Relaxed structures from a DFT study of Sn on S's site in free-standing monolayer 1T-SnS2

They can include metastable forms and reference structures, such as a clean host or a free molecule. Learned potentials proposed many of the starting structures, and made any amorphous part.

A slab (S71Sn37, charge +2), relaxed in HSE06:
108
Lattice="21.9573 0 0 -10.9787 19.0156 0 0 0 19" pbc="T T F"
S 3.822 4.349 7.4
S 10.953 16.699 7.395
S 20.048 0.937 7.461
S 1.71 1.124 7.495
S 5.485 1.069 7.541
S 0.063 4.353 7.463
S -7.332 16.898 7.539
S 9.16 1.06 7.641
S 7.376 4.247 7.596
S 5.524 7.445 7.626
S -5.487 13.719 7.64
S 9.121 13.674 7.621
S 12.818 13.67 7.59
S -3.658 16.9 7.622
S 12.824 1.053 7.714
S 11.014 4.226 7.676
S 1.82 7.413 7.686
S 9.175 7.399 7.654
S 12.83 7.38 7.691
S -3.649 10.549 7.715
S 10.986 10.535 7.652
S 14.655 10.53 7.674
S -0.014 10.557 7.726
S 3.658 10.57 7.706
S 7.319 10.561 7.675
S -1.829 13.726 7.688
S 1.826 13.733 7.709
S 5.481 13.728 7.703
S 0.004 16.902 7.687
S 3.655 16.915 7.722
S 7.296 16.9 7.681
S 16.473 1.079 7.781
S 14.682 4.217 7.752
S 18.322 4.21 7.796
S -1.847 7.377 7.784
S 16.496 7.358 7.752
Sn -1.653 3.065 8.722
Sn 2.035 3.334 8.66
Sn 10.937 18.752 8.658
Sn 5.554 3.178 8.981
Sn 3.714 6.413 9.041
Sn 9.109 15.759 9.034
Sn 12.832 15.783 8.975
Sn -7.31 19.008 8.958
Sn 9.168 3.169 9.093
Sn 10.986 6.337 9.131
Sn 7.347 6.352 9.079
Sn 5.506 9.525 9.139
Sn 9.158 9.501 9.12
Sn 12.812 9.499 9.129
Sn 10.98 12.644 9.073
Sn -3.662 12.684 9.133
Sn 7.311 12.651 9.135
Sn 14.646 12.658 9.089
Sn -5.484 15.843 9.051
Sn -1.834 15.847 9.12
Sn -3.656 19.01 9.053
Sn -0.009 19.011 9.133
Sn 12.799 3.163 9.165
Sn 14.624 6.344 9.181
Sn 0.01 6.397 9.178
Sn -5.491 9.516 9.165
Sn -1.835 9.537 9.207
Sn 1.836 9.544 9.164
Sn -0.006 12.689 9.162
Sn 3.651 12.68 9.163
Sn 1.815 15.842 9.16
Sn 5.459 15.82 9.159
Sn 3.629 19.002 9.203
Sn 7.272 18.975 9.174
Sn 16.437 3.172 9.263
Sn 18.277 6.361 9.264
S 3.539 2.156 10.314
S -9.249 18.038 10.312
S 1.812 5.118 10.426
S 9.279 18.052 10.422
S 7.267 2.111 10.499
S 5.455 5.252 10.469
S 12.805 11.643 10.55
S -7.346 14.833 10.495
S 10.986 14.833 10.463
S -5.549 17.991 10.47
S 10.941 2.107 10.585
S 9.127 5.271 10.553
S 12.793 5.28 10.612
S 3.668 8.419 10.581
S 7.323 8.433 10.567
S 0.041 8.467 10.636
S 10.977 8.451 10.578
S 14.63 8.463 10.611
S -1.838 11.65 10.624
S 1.831 11.631 10.622
S 5.496 11.616 10.606
S 9.166 11.625 10.564
S -5.507 11.654 10.584
S -3.692 14.818 10.555
S -0.021 14.801 10.603
S 3.651 14.782 10.619
S 7.35 14.796 10.575
S 1.8 17.949 10.622
S 5.495 17.913 10.631
S -1.872 17.97 10.555
S 14.588 2.1 10.657
S 16.463 5.283 10.679
S -3.677 8.498 10.658
S 18.099 1.984 10.816
S -1.82 5.515 10.818
Sn -1.582 3.023 11.605

A slab (S71Sn37), relaxed in HSE06:
108
Lattice="21.9573 0 0 -10.9787 19.0156 0 0 0 19" pbc="T T F"
S 1.934 1.088 7.514
S 3.884 4.357 7.552
S 19.818 0.963 7.652
S 0.043 4.29 7.7
S 5.493 1.062 7.762
S 9.158 1.065 7.834
S 7.402 4.25 7.778
S 1.846 7.437 7.783
S 9.193 7.413 7.85
S 5.546 7.454 7.795
S -3.658 10.553 7.846
S -0.009 10.576 7.823
S 3.679 10.587 7.843
S -5.49 13.731 7.829
S -1.834 13.735 7.831
S -7.345 16.886 7.831
S -3.667 16.895 7.811
S 12.802 1.056 7.907
S 11.022 4.229 7.879
S 16.498 7.347 7.938
S -1.856 7.383 7.861
S 12.845 7.383 7.902
S 14.649 10.546 7.867
S 7.345 10.591 7.872
S 10.996 10.566 7.875
S 1.831 13.74 7.858
S 5.486 13.74 7.905
S 12.799 13.738 7.875
S 9.151 13.753 7.917
S 10.963 16.831 7.858
S -0.003 16.907 7.855
S 3.648 16.9 7.914
S 16.41 1.06 7.964
S 14.684 4.214 7.967
S 7.29 16.873 7.978
S 18.4 4.145 8.125
Sn -0.094 0.175 8.656
Sn 2.018 3.353 8.734
Sn 7.328 -0.002 9.245
Sn 5.549 3.194 9.152
Sn 0.002 6.331 9.245
Sn 3.694 6.418 9.194
Sn -7.322 19.013 9.206
Sn 10.972 -0.002 9.318
Sn 9.17 3.178 9.29
Sn 11.004 6.343 9.331
Sn 7.351 6.359 9.257
Sn -5.47 9.495 9.324
Sn -1.818 9.497 9.293
Sn 1.834 9.526 9.26
Sn 5.508 9.533 9.298
Sn 9.167 9.513 9.321
Sn 12.826 9.501 9.332
Sn -7.304 12.665 9.296
Sn -3.655 12.668 9.28
Sn -0.003 12.676 9.284
Sn 3.653 12.678 9.32
Sn 10.983 12.667 9.334
Sn -5.483 15.842 9.277
Sn -1.832 15.844 9.279
Sn 1.817 15.843 9.324
Sn 12.808 15.831 9.342
Sn 18.243 0.007 9.4
Sn 12.813 3.166 9.37
Sn -3.626 6.315 9.433
Sn 14.664 6.328 9.398
Sn 7.316 12.677 9.354
Sn 5.46 15.83 9.396
Sn 9.121 15.834 9.409
Sn 3.632 19.008 9.393
Sn 16.471 3.149 9.476
Sn -1.755 3.099 9.7
S 3.459 2.192 10.473
S 1.894 5.19 10.545
S 5.473 5.264 10.633
S 7.258 2.132 10.687
S 9.133 5.286 10.742
S 3.676 8.44 10.715
S 7.323 8.438 10.743
S 0.052 8.455 10.708
S -5.475 11.631 10.748
S -1.823 11.623 10.735
S 1.825 11.612 10.742
S -7.288 14.77 10.742
S -3.662 14.798 10.729
S -0.023 14.783 10.747
S -5.486 18.008 10.682
S -1.858 17.964 10.733
S 10.926 2.111 10.779
S 12.79 5.29 10.817
S -3.645 8.497 10.789
S 10.983 8.454 10.778
S 14.648 8.472 10.8
S 5.481 11.6 10.781
S 9.161 11.607 10.788
S 12.824 11.625 10.769
S 7.303 14.735 10.842
S 3.621 14.759 10.803
S 10.993 14.788 10.799
S 1.78 17.941 10.799
S 5.431 17.92 10.843
S 14.559 2.105 10.861
S 16.465 5.296 10.892
S -1.743 5.485 10.891
S -8.893 17.839 10.888
S 18.11 1.979 10.982
S 8.953 17.824 11.003
Sn 0.023 0.355 11.486

A slab (S71Sn37, charge +1, net moment 1 μB), relaxed in HSE06:
108
Lattice="21.9573 0 0 -10.9787 19.0156 0 0 0 19" pbc="T T F"
S 18.12 4.299 7.339
S 3.765 4.339 7.362
S 1.919 0.999 7.496
S 20.085 1.041 7.51
S -0.017 4.106 7.453
S 14.585 4.231 7.545
S -1.841 7.376 7.485
S 1.84 7.39 7.494
S 16.422 7.429 7.522
S -0.004 10.556 7.544
S 16.461 1.039 7.575
S 9.159 1.057 7.625
S 12.803 1.053 7.593
S 7.395 4.244 7.604
S 10.974 4.231 7.614
S 5.541 7.432 7.551
S 9.159 7.412 7.611
S 12.784 7.415 7.587
S -3.668 10.562 7.566
S 3.672 10.566 7.558
S 7.338 10.597 7.603
S 10.973 10.593 7.626
S 14.617 10.589 7.6
S -5.492 13.739 7.635
S -1.834 13.723 7.593
S 1.83 13.723 7.576
S 5.497 13.734 7.603
S -3.658 16.886 7.638
S 0.003 16.893 7.593
S 3.662 16.888 7.589
S 7.327 16.889 7.634
S 5.485 0.976 7.653
S 9.168 13.793 7.675
S 12.785 13.756 7.667
S -7.336 16.854 7.703
S 11.015 17.004 7.798
Sn 2.041 3.225 8.609
Sn 19.877 3.261 8.632
Sn 0.005 6.337 8.908
Sn 3.699 6.37 8.946
Sn 18.255 6.382 8.919
Sn -0.075 0.151 9.036
Sn 5.626 3.2 9.048
Sn 12.794 3.171 9.047
Sn 16.385 3.165 8.966
Sn 14.611 6.353 9.003
Sn -1.827 9.505 8.984
Sn 1.828 9.505 8.98
Sn 5.496 9.521 9.024
Sn 16.457 9.519 9.018
Sn -3.652 12.667 9.05
Sn 0 12.667 9.022
Sn 3.652 12.668 9.028
Sn 1.822 15.831 9.035
Sn 3.627 18.997 9.033
Sn 9.188 3.167 9.096
Sn 10.976 6.35 9.066
Sn 7.339 6.367 9.061
Sn 9.152 9.523 9.068
Sn 12.8 9.518 9.061
Sn -7.309 12.668 9.085
Sn 7.312 12.682 9.075
Sn 10.969 12.677 9.114
Sn -5.457 15.832 9.125
Sn -1.818 15.832 9.058
Sn 5.468 15.831 9.062
Sn -7.281 18.965 9.093
Sn -3.618 19.002 9.099
Sn 0.004 19.001 9.054
Sn 7.262 18.976 9.073
Sn 12.811 15.791 9.173
Sn 9.118 15.859 9.179
S -1.826 5.162 10.274
S 1.788 5.154 10.274
S 18.375 2.181 10.356
S 16.496 5.271 10.394
S -3.64 8.407 10.43
S -0.012 8.388 10.41
S 3.626 8.425 10.436
S 11.018 2.107 10.522
S 14.657 2.119 10.479
S 9.158 5.3 10.525
S 12.831 5.292 10.492
S 5.462 5.386 10.489
S 14.655 8.44 10.477
S 7.313 8.473 10.502
S 10.987 8.459 10.517
S -5.466 11.585 10.506
S -1.818 11.58 10.472
S 1.817 11.588 10.462
S 5.463 11.604 10.496
S 9.137 11.625 10.539
S 12.817 11.611 10.535
S -3.63 14.756 10.535
S 0.009 14.762 10.492
S 3.639 14.773 10.495
S -1.787 17.937 10.525
S 1.828 17.946 10.498
S 5.434 17.971 10.51
S 3.157 2.042 10.561
S 7.415 2.091 10.566
S -7.284 14.735 10.576
S 7.268 14.766 10.553
S 10.969 14.786 10.603
S 9 17.945 10.584
S -5.414 17.971 10.559
S -8.777 17.786 10.816
Sn 1.023 0.876 11.661

A slab (S71Sn37, charge -1, net moment 1 μB), relaxed in HSE06:
108
Lattice="21.9573 0 0 -10.9787 19.0156 0 0 0 19" pbc="T T F"
S 19.885 0.892 7.609
S 0.029 4.424 7.557
S 2.025 0.957 7.714
S 3.758 4.273 7.83
S 5.568 1.046 7.895
S 9.181 1.061 7.932
S 7.352 4.235 7.934
S 18.188 4.286 7.908
S -1.863 7.408 7.946
S 1.843 7.42 7.881
S 5.509 7.409 7.925
S -3.663 10.563 7.939
S -0.01 10.57 7.908
S 3.667 10.567 7.917
S -5.483 13.717 7.937
S -1.829 13.724 7.918
S 1.831 13.728 7.915
S 5.486 13.724 7.939
S -7.295 16.848 7.927
S -3.637 16.883 7.911
S 0.006 16.902 7.922
S 3.647 16.898 7.935
S 12.807 1.059 7.958
S 16.423 1.063 7.993
S 10.991 4.235 7.964
S 14.637 4.23 7.987
S 9.159 7.406 7.96
S 12.806 7.405 7.971
S 16.459 7.397 7.975
S 7.331 10.575 7.955
S 10.981 10.582 7.981
S 14.63 10.571 7.965
S 9.162 13.758 7.997
S 12.797 13.754 7.993
S 7.299 16.859 7.952
S 10.978 16.975 8.086
Sn -1.719 3.06 8.624
Sn 1.914 3.107 9.077
Sn 0.012 6.334 9.318
Sn 3.654 6.337 9.346
Sn -7.298 19.004 9.32
Sn 5.515 3.146 9.356
Sn 9.157 3.168 9.4
Sn 12.801 3.167 9.424
Sn 7.318 6.339 9.393
Sn 10.975 6.346 9.42
Sn 14.627 6.347 9.424
Sn -3.666 6.353 9.437
Sn -5.493 9.523 9.408
Sn -1.827 9.516 9.389
Sn 1.831 9.511 9.35
Sn 5.49 9.508 9.385
Sn 9.151 9.518 9.417
Sn 12.803 9.521 9.426
Sn -7.318 12.692 9.412
Sn -3.659 12.678 9.381
Sn 0.003 12.674 9.359
Sn 3.66 12.674 9.373
Sn 7.318 12.685 9.41
Sn 10.978 12.703 9.45
Sn -5.481 15.845 9.379
Sn -1.826 15.842 9.362
Sn 1.83 15.84 9.368
Sn 5.483 15.839 9.399
Sn -3.639 19.008 9.362
Sn 0.003 19.012 9.387
Sn 3.644 19.003 9.42
Sn 7.325 18.985 9.382
Sn 16.45 3.156 9.456
Sn -9.139 15.881 9.457
Sn 9.145 15.877 9.472
Sn 0.053 0.12 9.556
S 1.796 5.278 10.733
S 3.694 2.102 10.758
S 7.337 2.117 10.831
S 5.476 5.273 10.807
S 3.657 8.438 10.809
S 7.314 8.448 10.847
S 0.023 8.459 10.793
S -1.822 11.628 10.828
S 1.829 11.616 10.812
S 5.473 11.604 10.839
S -3.643 14.786 10.826
S 0 14.782 10.815
S 3.641 14.773 10.831
S 1.806 17.943 10.845
S 5.449 17.937 10.842
S -5.449 17.965 10.801
S -1.819 17.952 10.824
S 10.97 2.109 10.858
S 14.592 2.119 10.886
S 9.144 5.287 10.854
S 12.799 5.292 10.873
S 16.465 5.288 10.875
S -3.675 8.486 10.856
S 10.975 8.455 10.871
S 14.635 8.459 10.868
S -5.48 11.625 10.852
S 9.141 11.613 10.875
S 12.816 11.62 10.878
S 7.287 14.75 10.869
S -7.285 14.767 10.862
S 10.984 14.79 10.912
S -8.961 17.913 10.912
S 8.958 17.893 10.945
S 18.09 1.998 11.018
S -1.82 5.545 10.981
Sn -1.479 2.976 11.443

A slab (S71Sn37), relaxed in HSE06:
108
Lattice="21.9573 0 0 -10.9787 19.0156 0 0 0 19" pbc="T T F"
S 0.077 4.299 7.516
S 19.891 0.837 7.64
S 3.882 4.353 7.555
S 1.904 1.061 7.697
S 5.53 1.048 7.781
S 9.172 1.061 7.836
S 7.394 4.243 7.796
S -1.86 7.378 7.838
S 1.832 7.392 7.767
S 5.547 7.449 7.78
S 9.182 7.42 7.849
S -3.665 10.56 7.834
S -0.016 10.555 7.814
S 3.666 10.56 7.83
S -5.501 13.735 7.844
S -1.836 13.723 7.827
S 1.826 13.721 7.842
S -3.658 16.886 7.817
S -0.001 16.897 7.844
S 12.806 1.051 7.89
S 11.01 4.234 7.869
S 14.652 4.218 7.912
S 18.225 4.249 7.855
S 12.816 7.406 7.876
S 16.464 7.383 7.878
S 7.34 10.592 7.87
S 10.985 10.596 7.897
S 14.626 10.577 7.867
S 5.481 13.721 7.887
S 9.16 13.773 7.949
S 12.781 13.779 7.929
S 7.291 16.849 7.94
S -7.344 16.884 7.854
S 3.645 16.891 7.891
S 16.424 1.047 7.96
S 10.959 17.029 8.111
Sn -1.73 2.998 8.652
Sn 2.08 3.238 8.735
Sn 3.651 0.003 9.241
Sn 5.572 3.156 9.195
Sn -0.007 6.334 9.213
Sn 3.708 6.375 9.157
Sn 1.829 9.513 9.248
Sn 9.176 3.17 9.296
Sn 12.803 3.163 9.346
Sn 10.989 6.349 9.321
Sn 14.628 6.345 9.335
Sn 18.28 6.343 9.346
Sn 7.349 6.353 9.26
Sn -5.496 9.524 9.301
Sn -1.834 9.513 9.284
Sn 5.503 9.519 9.287
Sn 9.161 9.525 9.326
Sn 12.808 9.523 9.332
Sn -7.324 12.697 9.321
Sn -3.669 12.682 9.282
Sn -0.007 12.672 9.275
Sn 3.651 12.669 9.304
Sn -1.836 15.841 9.276
Sn 1.817 15.834 9.304
Sn -5.497 15.859 9.289
Sn -3.646 19.007 9.255
Sn -0.006 19.006 9.307
Sn 16.439 3.148 9.401
Sn 7.315 12.68 9.353
Sn 10.978 12.702 9.387
Sn 5.464 15.823 9.367
Sn -9.156 15.884 9.421
Sn 3.627 18.995 9.374
Sn 7.292 18.961 9.379
Sn 9.129 15.855 9.454
Sn -0.029 0.095 9.692
S 3.608 2.21 10.544
S 1.791 5.063 10.478
S 5.463 5.273 10.637
S 7.315 2.128 10.714
S 9.137 5.288 10.744
S 0.041 8.428 10.689
S 3.644 8.388 10.69
S 7.311 8.435 10.74
S -3.666 8.484 10.748
S -1.826 11.613 10.73
S 1.818 11.595 10.727
S -3.657 14.793 10.731
S -0.018 14.773 10.737
S -5.464 17.999 10.704
S -1.84 17.956 10.733
S 10.954 2.11 10.773
S 14.578 2.119 10.829
S 12.799 5.294 10.786
S 16.469 5.288 10.798
S 10.979 8.452 10.777
S 14.644 8.46 10.771
S -5.478 11.626 10.75
S 5.458 11.578 10.768
S 9.141 11.602 10.805
S 12.825 11.618 10.796
S 7.267 14.724 10.838
S -7.279 14.778 10.782
S 3.617 14.755 10.778
S 1.782 17.937 10.784
S 5.421 17.923 10.819
S -1.81 5.557 10.89
S 10.982 14.779 10.877
S -8.935 17.928 10.884
S 18.076 2.002 10.99
S 8.929 17.857 10.964
Sn -1.518 3.004 11.484

A slab (S71Sn37, charge -2), relaxed in HSE06:
108
Lattice="21.9573 0 0 -10.9787 19.0156 0 0 0 19" pbc="T T F"
S 19.857 0.93 7.589
S -0.018 4.525 7.605
S 2.086 0.918 7.837
S 5.583 1.051 8.037
S 9.178 1.059 8.044
S 12.796 1.062 8.037
S 16.409 1.071 8.035
S 18.156 4.31 7.971
S -1.867 7.437 8.05
S 1.859 7.435 7.996
S -3.667 10.568 8.042
S -0.008 10.581 7.999
S 3.661 10.57 8
S 7.323 10.556 8.03
S -5.474 13.706 8.036
S -1.831 13.728 8.01
S 1.825 13.732 7.987
S 5.48 13.723 7.987
S 9.162 13.74 8.042
S -7.265 16.829 8.026
S -3.63 16.887 8.02
S 0 16.906 8.008
S 3.636 16.899 7.984
S 7.296 16.858 7.97
S 3.655 4.211 8.116
S 7.315 4.224 8.084
S 10.973 4.231 8.068
S 14.623 4.234 8.07
S 5.485 7.375 8.065
S 9.142 7.389 8.069
S 12.799 7.398 8.067
S 16.455 7.403 8.072
S 10.979 10.566 8.059
S 14.633 10.562 8.062
S 12.81 13.735 8.065
S 10.991 16.914 8.089
Sn -1.708 3.099 8.612
Sn 0.026 6.324 9.416
Sn 0.004 12.674 9.443
Sn 3.661 12.675 9.439
Sn 1.834 15.843 9.436
Sn 5.489 15.847 9.433
Sn -7.287 18.997 9.444
Sn 7.342 19 9.395
Sn 10.981 -0.002 9.481
Sn 0.098 0.113 9.481
Sn 1.779 3.023 9.497
Sn 5.471 3.139 9.541
Sn 9.143 3.164 9.518
Sn 12.8 3.166 9.511
Sn 16.46 3.155 9.521
Sn 3.623 6.318 9.53
Sn 7.296 6.329 9.53
Sn 10.967 6.342 9.52
Sn 14.631 6.343 9.517
Sn -3.651 6.352 9.527
Sn -5.491 9.516 9.512
Sn -1.826 9.52 9.49
Sn 1.828 9.506 9.456
Sn 5.479 9.505 9.475
Sn 9.143 9.511 9.502
Sn 12.8 9.516 9.514
Sn -7.318 12.684 9.505
Sn -3.657 12.674 9.48
Sn 7.315 12.685 9.461
Sn 10.975 12.701 9.509
Sn -5.477 15.833 9.483
Sn -1.825 15.842 9.457
Sn -9.133 15.876 9.518
Sn 9.148 15.886 9.498
Sn -3.643 19.01 9.492
Sn 3.65 19.006 9.476
S -0.001 8.491 10.893
S 3.677 8.494 10.925
S 7.319 8.465 10.95
S -1.824 11.642 10.924
S 1.834 11.635 10.895
S 5.483 11.628 10.905
S 9.139 11.62 10.938
S -3.637 14.777 10.927
S 0.01 14.786 10.896
S 3.653 14.782 10.885
S 7.293 14.757 10.901
S -5.442 17.927 10.92
S -1.806 17.943 10.929
S 1.818 17.942 10.916
S 5.457 17.937 10.872
S 3.793 2.004 10.994
S 7.365 2.109 10.969
S 10.985 2.106 10.956
S 14.601 2.116 10.953
S 5.492 5.284 10.985
S 9.154 5.289 10.972
S 12.801 5.29 10.966
S 16.465 5.281 10.957
S 1.783 5.507 10.99
S -3.684 8.481 10.961
S 10.972 8.458 10.963
S 14.626 8.455 10.964
S -5.485 11.621 10.953
S 12.803 11.617 10.959
S -7.298 14.753 10.954
S 10.975 14.788 10.959
S -8.997 17.894 10.98
S 8.932 17.883 10.964
S 18.093 1.978 11.055
S -1.819 5.521 11.067
Sn -1.432 2.935 11.411

A slab (S71Sn37, charge +2), relaxed in r2SCAN+rVV10:
108
Lattice="21.931 0 0 -10.9655 18.9928 0 0 0 19" pbc="T T F"
S 3.801 4.249 7.307
S 18.108 4.283 7.33
S -0.019 4.103 7.395
S 7.448 4.274 7.396
S -1.845 7.366 7.446
S 1.837 7.365 7.434
S 1.887 0.975 7.485
S 20.072 1.029 7.525
S 9.145 1.053 7.544
S 10.994 4.229 7.531
S 14.58 4.222 7.519
S 5.518 7.41 7.477
S 9.168 7.426 7.519
S 12.785 7.411 7.533
S 16.406 7.419 7.49
S -3.665 10.549 7.527
S -0.002 10.539 7.512
S 3.66 10.546 7.532
S 16.441 1.033 7.571
S 5.438 1.055 7.569
S 12.791 1.051 7.566
S 7.326 10.58 7.567
S 10.962 10.587 7.579
S 14.603 10.577 7.555
S -5.49 13.724 7.581
S -1.832 13.71 7.555
S 1.829 13.705 7.562
S 5.486 13.718 7.595
S 12.763 13.746 7.618
S -7.335 16.856 7.645
S -3.666 16.873 7.565
S 0.001 16.871 7.561
S 3.659 16.865 7.586
S 7.32 16.872 7.64
S 9.15 13.777 7.653
S 10.994 17.012 7.8
Sn 2.01 3.196 8.58
Sn 19.86 3.244 8.642
Sn 5.69 3.237 8.755
Sn -0.006 6.321 8.866
Sn 3.68 6.364 8.887
Sn 7.353 6.372 8.944
Sn 18.23 6.369 8.904
Sn 9.201 3.17 8.988
Sn 12.786 3.168 9.025
Sn 16.368 3.16 8.973
Sn 10.978 6.349 9.002
Sn 14.6 6.347 8.984
Sn -1.829 9.492 8.963
Sn 1.822 9.491 8.964
Sn 5.489 9.511 8.995
Sn 9.145 9.514 9.03
Sn 12.789 9.51 9.028
Sn 16.437 9.509 8.996
Sn -7.305 12.655 9.049
Sn -3.651 12.652 9.021
Sn -0.002 12.651 9.014
Sn 3.646 12.651 9.034
Sn -1.819 15.814 9.028
Sn 1.819 15.81 9.04
Sn -3.613 18.976 9.021
Sn 0.009 18.975 9.026
Sn 3.624 18.972 9.044
Sn 21.832 0.15 9.132
Sn 7.301 12.666 9.071
Sn 10.953 12.658 9.092
Sn -5.461 15.812 9.071
Sn 5.46 15.81 9.081
Sn 12.782 15.768 9.134
Sn -7.301 18.941 9.07
Sn 7.249 18.957 9.094
Sn 9.107 15.835 9.185
S 1.801 5.126 10.238
S -1.799 5.146 10.279
S 5.448 5.191 10.328
S 7.273 2.164 10.411
S 18.347 2.179 10.389
S 9.12 5.28 10.438
S 16.474 5.271 10.407
S -3.631 8.395 10.428
S 0.002 8.361 10.395
S 3.636 8.376 10.421
S 3.283 2.074 10.499
S 10.959 2.112 10.492
S 14.621 2.12 10.495
S 12.796 5.286 10.474
S 7.288 8.411 10.463
S 10.963 8.437 10.488
S 14.633 8.433 10.47
S -5.464 11.583 10.494
S -1.82 11.566 10.467
S 1.815 11.558 10.472
S 5.458 11.57 10.504
S 9.121 11.59 10.536
S 12.802 11.599 10.523
S -7.283 14.743 10.55
S 3.629 14.749 10.523
S -3.636 14.761 10.51
S -0.007 14.751 10.497
S -1.811 17.941 10.497
S 1.81 17.93 10.51
S 5.427 17.947 10.544
S -5.416 17.984 10.504
S 7.263 14.743 10.578
S 10.963 14.762 10.606
S 9.007 17.929 10.623
S -8.793 17.788 10.813
Sn 1.146 0.982 11.693

A slab (S71Sn37, charge +2), relaxed in rev-vdW-DF2:
108
Lattice="22.0974 0 0 -11.0487 19.1369 0 0 0 19" pbc="T T F"
S 3.824 4.278 7.242
S -0.019 4.138 7.33
S 7.502 4.307 7.32
S 18.247 4.314 7.261
S 14.692 4.256 7.442
S -1.862 7.426 7.372
S 1.851 7.423 7.361
S 5.561 7.47 7.403
S 9.237 7.49 7.447
S 16.529 7.481 7.416
S -0.004 10.62 7.437
S 1.895 0.976 7.477
S 16.575 1.037 7.508
S 20.243 1.024 7.509
S 5.471 1.056 7.512
S 9.212 1.061 7.467
S 12.89 1.06 7.486
S 11.077 4.265 7.451
S 12.881 7.476 7.461
S -3.697 10.634 7.461
S 3.689 10.628 7.46
S 7.384 10.668 7.506
S 11.045 10.679 7.527
S 14.71 10.669 7.499
S -5.539 13.835 7.533
S -1.852 13.815 7.486
S 1.843 13.809 7.487
S 5.532 13.826 7.535
S -3.702 16.998 7.505
S -0.001 16.998 7.484
S 3.692 16.991 7.515
S 9.225 13.893 7.619
S 12.855 13.861 7.588
S -7.398 16.986 7.618
S 7.384 17 7.601
S 11.08 17.159 7.804
Sn 2.025 3.226 8.547
Sn 20.008 3.271 8.6
Sn 5.736 3.262 8.701
Sn -0.008 6.371 8.809
Sn 3.709 6.416 8.832
Sn 18.365 6.419 8.849
Sn 9.272 3.196 8.929
Sn 16.49 3.185 8.921
Sn 7.409 6.422 8.887
Sn 11.061 6.4 8.944
Sn 14.709 6.397 8.926
Sn -1.844 9.566 8.91
Sn 1.835 9.565 8.908
Sn 5.529 9.585 8.945
Sn 16.561 9.583 8.95
Sn 12.883 3.194 8.963
Sn 9.214 9.588 8.987
Sn 12.885 9.585 8.987
Sn -0.003 12.748 8.958
Sn 3.673 12.749 8.983
Sn -7.361 12.753 9.027
Sn -3.68 12.75 8.979
Sn 7.354 12.763 9.039
Sn -5.501 15.934 9.047
Sn -1.832 15.936 8.977
Sn 1.833 15.931 8.982
Sn 5.499 15.931 9.044
Sn -3.636 19.121 8.973
Sn 0.01 19.12 8.964
Sn 3.651 19.117 8.988
Sn 11.034 12.756 9.077
Sn 12.877 15.887 9.136
Sn -7.349 19.089 9.06
Sn 7.3 19.102 9.073
Sn 21.993 0.151 9.188
Sn 9.17 15.957 9.184
S -1.813 5.19 10.249
S 1.813 5.171 10.211
S 5.491 5.231 10.292
S 11.044 2.129 10.449
S 7.335 2.187 10.377
S 18.476 2.207 10.372
S 9.19 5.321 10.398
S 12.892 5.326 10.434
S 16.596 5.314 10.37
S 0.001 8.427 10.359
S 3.661 8.44 10.387
S -3.659 8.458 10.395
S 7.34 8.472 10.432
S 14.744 8.494 10.44
S 1.826 11.647 10.437
S -1.832 11.654 10.436
S 3.329 2.107 10.497
S 14.726 2.14 10.458
S 11.045 8.497 10.46
S -5.5 11.667 10.477
S 5.491 11.654 10.479
S 9.184 11.671 10.526
S 12.9 11.681 10.515
S -3.656 14.873 10.491
S -0.005 14.864 10.461
S 3.648 14.861 10.493
S -5.438 18.127 10.495
S -1.817 18.08 10.462
S 1.82 18.068 10.47
S 5.452 18.086 10.525
S 7.303 14.848 10.574
S -7.331 14.853 10.556
S 11.042 14.869 10.623
S 9.038 18.055 10.65
S -8.809 17.914 10.851
Sn 1.238 0.984 11.758
